Relaxed structures: F-43m BeTe(110) on Pmc21 AlInN2(010) [wurtzite (10-10)]

4 cells of BeTe(110) on 5 of AlInN2(010), with [001] along [001]; the film is strained by +3.0% and −4.9% in the plane and +1.5% along its normal. The learned potential PET-MAD placed the film on the substrate, for up to three pairs of terminations. DFT then relaxed up to 6 Å on each side of the interface, with the rest of the substrate held and the rest of the film rigid, and the same atoms of each slab alone.

The interface (40 Al, 40 Be, 40 In, 80 N and 40 Te atoms), relaxed in r2SCAN+rVV10:
240
Lattice="0 5.3682 0 -16.4402 0 0 0 0 56" pbc="T T F"
N -13.153 3.134 7.379
N -9.864 3.134 7.379
N -6.577 3.134 7.379
N -3.288 3.134 7.379
N 0 3.134 7.379
In -13.154 5.17 7.538
In -9.866 5.17 7.538
In -6.578 5.17 7.538
In -3.29 5.17 7.538
In -0.002 5.17 7.538
Al -14.796 2.661 8.162
Al -11.508 2.661 8.162
Al -8.22 2.661 8.162
Al -4.932 2.661 8.162
Al -1.644 2.661 8.162
N -14.798 0.783 8.402
N -11.51 0.783 8.402
N -8.222 0.783 8.402
N -4.934 0.783 8.402
N -1.646 0.783 8.402
N -14.797 3.475 9.927
N -11.509 3.475 9.927
N -8.221 3.475 9.927
N -4.933 3.475 9.927
N -1.645 3.475 9.927
Al -14.796 5.346 10.142
Al -11.508 5.346 10.142
Al -8.22 5.346 10.142
Al -4.932 5.346 10.142
Al -1.644 5.346 10.142
N -13.153 0.509 10.958
N -9.865 0.509 10.958
N -6.577 0.509 10.958
N -3.289 0.509 10.958
N -0.001 0.509 10.958
In -13.153 2.694 11.022
In -9.865 2.694 11.022
In -6.577 2.694 11.022
In -3.289 2.694 11.022
In -0.001 2.694 11.022
N -13.152 3.183 13.132
N -9.864 3.183 13.132
N -6.576 3.183 13.132
N -3.288 3.183 13.132
N 0 3.183 13.132
In -13.152 5.364 13.052
In -9.864 5.364 13.052
In -6.576 5.364 13.052
In -3.288 5.364 13.052
In 0 5.364 13.052
Al -14.796 2.673 13.995
Al -11.508 2.673 13.995
Al -8.22 2.673 13.995
Al -4.932 2.673 13.995
Al -1.644 2.673 13.995
N -14.796 0.796 14.148
N -11.508 0.796 14.148
N -8.22 0.796 14.148
N -4.932 0.796 14.148
N -1.644 0.796 14.148
N -14.796 3.481 15.692
N -11.508 3.481 15.692
N -8.22 3.481 15.692
N -4.932 3.481 15.692
N -1.644 3.481 15.692
Al -14.796 5.357 15.844
Al -11.508 5.357 15.844
Al -8.22 5.357 15.844
Al -4.932 5.357 15.844
Al -1.644 5.357 15.844
N -13.152 0.499 16.708
N -9.864 0.499 16.708
N -6.576 0.499 16.708
N -3.288 0.499 16.708
N 0 0.499 16.708
In -13.152 2.68 16.787
In -9.864 2.68 16.787
In -6.576 2.68 16.787
In -3.288 2.68 16.787
In 0 2.68 16.787
In -13.152 5.364 18.815
In -9.864 5.364 18.815
In -6.576 5.364 18.815
In -3.288 5.364 18.815
In 0 5.364 18.815
N -13.152 3.183 18.894
N -9.864 3.183 18.894
N -6.576 3.183 18.894
N -3.288 3.183 18.894
N 0 3.183 18.894
Al -14.796 2.673 19.758
Al -11.508 2.673 19.758
Al -8.22 2.673 19.758
Al -4.932 2.673 19.758
Al -1.644 2.673 19.758
N -14.796 0.796 19.91
N -11.508 0.796 19.91
N -8.22 0.796 19.91
N -4.932 0.796 19.91
N -1.644 0.796 19.91
N -14.796 3.481 21.454
N -11.508 3.481 21.454
N -8.22 3.481 21.454
N -4.932 3.481 21.454
N -1.644 3.481 21.454
Al -14.796 5.357 21.606
Al -11.508 5.357 21.606
Al -8.22 5.357 21.606
Al -4.932 5.357 21.606
Al -1.644 5.357 21.606
N -13.152 0.499 22.47
N -9.864 0.499 22.47
N -6.576 0.499 22.47
N -3.288 0.499 22.47
N 0 0.499 22.47
In -13.152 2.68 22.549
In -9.864 2.68 22.549
In -6.576 2.68 22.549
In -3.288 2.68 22.549
In 0 2.68 22.549
In -16.437 0.007 24.615
In -9.868 0.019 24.577
In -6.537 0.003 24.565
In -3.273 0.009 24.606
N -13.183 3.189 24.631
N -9.865 3.202 24.634
N -6.542 3.197 24.639
N -3.267 3.19 24.649
N -0.002 3.185 24.649
In -13.188 5.363 24.573
Al -14.799 2.68 25.509
Al -11.522 2.681 25.47
Al -8.213 2.69 25.468
Al -4.913 2.688 25.497
Al -1.632 2.686 25.514
N -11.553 0.809 25.607
N -8.173 0.818 25.592
N -4.914 0.814 25.733
N -14.802 0.805 25.76
N -1.641 0.807 25.767
N -11.537 3.509 27.136
N -8.209 3.529 27.142
N -14.795 3.488 27.2
N -4.902 3.506 27.191
N -1.624 3.492 27.206
Al -11.445 0.018 27.328
Al -8.283 0.039 27.308
Al -4.98 0.008 27.436
Al -14.728 5.354 27.469
Al -1.642 5.356 27.475
N -9.855 0.595 28.028
In -9.868 2.652 28.234
In -6.613 2.698 28.203
N -6.67 0.549 28.32
In -13.098 2.641 28.251
In -16.409 2.652 28.304
In -3.285 2.652 28.278
N -16.406 0.487 28.428
N -13.035 0.488 28.376
N -3.352 0.493 28.42
Be -7.045 0.229 29.853
Be -12.571 5.331 29.89
Be -16.31 5.293 29.964
Be -3.541 5.325 29.96
Te -14.354 3.744 30.54
Te -1.778 3.691 30.536
Te -10.28 4.086 30.493
Te -5.654 3.816 30.561
Te -7.976 1.172 32.085
Te -12.226 1.103 32.243
Be -10.191 2.483 32.241
Te -16.262 1.028 32.307
Te -3.85 1.062 32.295
Be -14.239 2.378 32.498
Be -5.92 2.396 32.474
Be -1.83 2.353 32.522
Be -8.027 5.153 34.221
Te -10.066 3.77 34.321
Be -12.125 5.114 34.289
Be -3.898 5.088 34.344
Te -14.19 3.791 34.41
Te -5.965 3.806 34.39
Te -1.848 3.782 34.416
Be -16.236 5.082 34.361
Te -16.239 1.087 36.361
Te -12.129 1.087 36.361
Te -8.019 1.087 36.361
Te -3.909 1.087 36.361
Be -14.184 2.419 36.361
Be -10.074 2.419 36.361
Be -5.964 2.419 36.361
Be -1.854 2.419 36.361
Te -14.184 3.771 38.386
Te -10.074 3.771 38.386
Te -5.964 3.771 38.386
Te -1.854 3.771 38.386
Be -16.239 5.103 38.386
Be -12.129 5.103 38.386
Be -8.019 5.103 38.386
Be -3.909 5.103 38.386
Te -16.239 1.087 40.41
Te -12.129 1.087 40.41
Te -8.019 1.087 40.41
Te -3.909 1.087 40.41
Be -14.184 2.419 40.411
Be -10.074 2.419 40.411
Be -5.964 2.419 40.411
Be -1.854 2.419 40.411
Te -14.184 3.771 42.435
Te -10.074 3.771 42.435
Te -5.964 3.771 42.435
Te -1.854 3.771 42.435
Be -16.239 5.103 42.435
Be -12.129 5.103 42.435
Be -8.019 5.103 42.435
Be -3.909 5.103 42.435
Be -14.183 2.405 44.426
Be -10.073 2.405 44.426
Be -5.963 2.405 44.426
Be -1.853 2.405 44.426
Te -16.238 1.075 44.463
Te -12.128 1.075 44.463
Te -8.018 1.075 44.463
Te -3.908 1.075 44.463
Te -14.182 3.764 46.444
Te -10.072 3.764 46.444
Te -5.962 3.764 46.444
Te -1.852 3.764 46.444
Be -16.237 5.118 46.543
Be -12.127 5.118 46.543
Be -8.017 5.118 46.543
Be -3.907 5.118 46.543
Be -14.179 2.004 48.033
Be -10.069 2.004 48.033
Be -5.959 2.004 48.033
Be -1.849 2.004 48.033
Te -16.234 0.953 48.671
Te -12.124 0.953 48.671
Te -8.014 0.953 48.671
Te -3.904 0.953 48.671

The strained slab of F-43m BeTe(110) alone (40 Be and 40 Te atoms), relaxed in r2SCAN+rVV10:
80
Lattice="0 5.3682 0 -16.4402 0 0 0 0 32" pbc="T T F"
Te -14.169 3.654 6.727
Te -10.058 3.654 6.73
Te -5.947 3.654 6.728
Te -1.837 3.652 6.727
Be -16.223 4.706 7.367
Be -12.114 4.706 7.367
Be -8.003 4.707 7.367
Be -3.893 4.709 7.367
Be -14.167 2.447 8.853
Be -10.061 2.449 8.857
Be -1.84 2.448 8.855
Be -5.952 2.451 8.854
Te -16.223 1.097 8.953
Te -12.116 1.097 8.954
Te -8.005 1.098 8.954
Te -3.896 1.097 8.955
Te -14.17 3.774 10.933
Te -10.061 3.776 10.935
Te -5.95 3.776 10.934
Te -1.839 3.776 10.933
Be -16.225 5.109 10.972
Be -12.117 5.108 10.973
Be -8.006 5.109 10.971
Be -3.896 5.109 10.973
Te -16.227 1.104 12.963
Te -12.117 1.104 12.963
Te -8.007 1.104 12.963
Te -3.897 1.104 12.963
Be -14.173 2.436 12.963
Be -10.063 2.436 12.963
Be -5.953 2.436 12.963
Be -1.843 2.436 12.963
Te -14.172 3.788 14.988
Te -10.062 3.788 14.988
Te -5.952 3.788 14.988
Te -1.842 3.788 14.988
Be -16.228 5.12 14.988
Be -12.118 5.12 14.988
Be -8.008 5.12 14.988
Be -3.898 5.12 14.988
Te -16.227 1.104 17.013
Te -12.117 1.104 17.013
Te -8.007 1.104 17.013
Te -3.897 1.104 17.013
Be -14.173 2.436 17.013
Be -10.063 2.436 17.013
Be -5.953 2.436 17.013
Be -1.843 2.436 17.013
Te -14.172 3.788 19.037
Te -10.062 3.788 19.037
Te -5.952 3.788 19.037
Te -1.842 3.788 19.037
Be -16.228 5.12 19.038
Be -12.118 5.12 19.038
Be -8.008 5.12 19.038
Be -3.898 5.12 19.038
Be -14.171 2.423 21.028
Be -10.061 2.423 21.028
Be -5.951 2.423 21.028
Be -1.841 2.423 21.028
Te -16.226 1.092 21.065
Te -12.116 1.092 21.065
Te -8.006 1.092 21.065
Te -3.896 1.092 21.065
Te -14.17 3.781 23.046
Te -10.06 3.781 23.046
Te -5.95 3.781 23.046
Te -1.84 3.781 23.046
Be -16.226 5.135 23.145
Be -12.116 5.135 23.145
Be -8.006 5.135 23.145
Be -3.896 5.135 23.145
Be -14.168 2.022 24.635
Be -10.057 2.022 24.635
Be -5.947 2.022 24.635
Be -1.837 2.022 24.635
Te -16.223 0.97 25.273
Te -12.112 0.97 25.273
Te -8.002 0.97 25.273
Te -3.892 0.97 25.273
